Relaxed surfaces of W5Si3 (I4/mcm)

Miller indices refer to the conventional cell with roughly a = 9.6 Å, c = 4.9 Å. A slab's termination, or an adsorbate's site, needn't be the most stable one. Unless it was free, the lattice is the bulk crystal's, which may come from another functional.

A (101) slab with O added as an adsorbate (OSi12W20), relaxed in RPBE with the first 17 atoms held:
33
Lattice="7.3069 0 0 0.8546 7.2567 0 0 0 22.9586" pbc="T T F"
W 3.573 0.323 6.533
Si 1.155 1.087 6.616
Si 5.094 2.378 6.718
Si 7.863 4.802 6.693
W 5.304 4.952 6.817
W 2.678 3.173 7.017
W 6.181 0.033 7.233
W 2.64 5.955 7.657
W 7.174 2.755 8.257
Si 4.95 6.555 8.837
W 2.813 1.494 9.019
W 4.538 3.95 9.031
Si 0.451 0.384 9.125
W 7.214 5.385 9.279
Si 1.895 3.852 9.512
W 5.348 1.243 9.963
W 2.813 6.014 10.496
Si 6.266 3.405 10.929
W 0.937 1.871 11.183
Si 7.712 6.882 11.332
W 3.621 3.315 11.448
W 5.365 5.777 11.418
Si 3.21 0.718 11.621
W 0.977 4.505 12.161
W 5.555 1.307 12.821
W 1.984 7.22 13.238
W 5.509 4.162 13.41
W 2.838 2.318 13.689
Si 0.3 2.493 13.741
Si 3.048 4.855 13.752
Si 7.051 6.145 13.855
W 4.578 6.882 13.905
O 4.328 1.399 14.696

A (101) slab with O added as an adsorbate (OSi12W20), relaxed in RPBE with the first 17 atoms held:
33
Lattice="7.3069 0 0 0.8546 7.2567 0 0 0 22.9586" pbc="T T F"
W 3.573 0.323 6.533
Si 1.155 1.087 6.616
Si 5.094 2.378 6.718
Si 7.863 4.802 6.693
W 5.304 4.952 6.817
W 2.678 3.173 7.017
W 6.181 0.033 7.233
W 2.64 5.955 7.657
W 7.174 2.755 8.257
Si 4.95 6.555 8.837
W 2.813 1.494 9.019
W 4.538 3.95 9.031
Si 0.451 0.384 9.125
W 7.214 5.385 9.279
Si 1.895 3.852 9.512
W 5.348 1.243 9.963
W 2.813 6.014 10.496
Si 6.289 3.414 10.927
W 0.952 1.872 11.187
Si 7.704 6.851 11.316
W 3.628 3.284 11.414
W 5.344 5.767 11.421
Si 3.179 0.693 11.722
W 1.001 4.485 12.24
W 5.513 1.31 12.703
W 1.07 0.004 13.197
W 5.526 4.041 13.408
Si 3.18 4.984 13.535
W 2.802 2.433 13.715
Si 7.565 2.449 13.793
Si 6.933 6.183 13.776
W 4.558 7.113 14.154
O 3.412 1.269 15.323

A (101) slab with O added as an adsorbate (OSi12W20), relaxed in RPBE with the first 17 atoms held:
33
Lattice="7.3069 0 0 0.8546 7.2567 0 0 0 22.9586" pbc="T T F"
W 3.573 0.323 6.533
Si 1.155 1.087 6.616
Si 5.094 2.378 6.718
Si 7.863 4.802 6.693
W 5.304 4.952 6.817
W 2.678 3.173 7.017
W 6.181 0.033 7.233
W 2.64 5.955 7.657
W 7.174 2.755 8.257
Si 4.95 6.555 8.837
W 2.813 1.494 9.019
W 4.538 3.95 9.031
Si 0.451 0.384 9.125
W 7.214 5.385 9.279
Si 1.895 3.852 9.512
W 5.348 1.243 9.963
W 2.813 6.014 10.496
Si 6.24 3.401 10.969
W 0.938 1.893 11.168
Si 7.727 6.884 11.319
W 3.625 3.301 11.414
W 5.366 5.763 11.504
Si 3.211 0.704 11.615
W 0.944 4.506 12.189
W 5.522 1.296 12.809
W 2.012 7.256 13.22
W 5.472 4.061 13.5
W 2.89 2.293 13.644
Si 3.061 4.895 13.589
Si 0.315 2.46 13.753
Si 7.124 6.205 13.82
W 4.623 6.926 13.963
O 5.98 5.625 14.992

A (101) slab with O added as an adsorbate (OSi12W20), relaxed in RPBE with the first 17 atoms held:
33
Lattice="7.3069 0 0 0.8546 7.2567 0 0 0 22.9586" pbc="T T F"
W 3.573 0.323 6.533
Si 1.155 1.087 6.616
Si 5.094 2.378 6.718
Si 7.863 4.802 6.693
W 5.304 4.952 6.817
W 2.678 3.173 7.017
W 6.181 0.033 7.233
W 2.64 5.955 7.657
W 7.174 2.755 8.257
Si 4.95 6.555 8.837
W 2.813 1.494 9.019
W 4.538 3.95 9.031
Si 0.451 0.384 9.125
W 7.214 5.385 9.279
Si 1.895 3.852 9.512
W 5.348 1.243 9.963
W 2.813 6.014 10.496
Si 6.283 3.401 10.905
W 0.951 1.868 11.193
Si 7.698 6.875 11.331
W 3.633 3.27 11.383
W 5.359 5.762 11.426
Si 3.21 0.679 11.657
W 0.927 4.505 12.199
W 5.491 1.321 12.766
W 1.075 0.039 13.226
W 5.53 4.043 13.403
Si 3.152 4.983 13.41
W 2.883 2.315 13.595
Si 0.296 2.466 13.766
Si 6.938 6.208 13.768
W 4.549 6.972 14.356
O 4.46 7.142 16.069
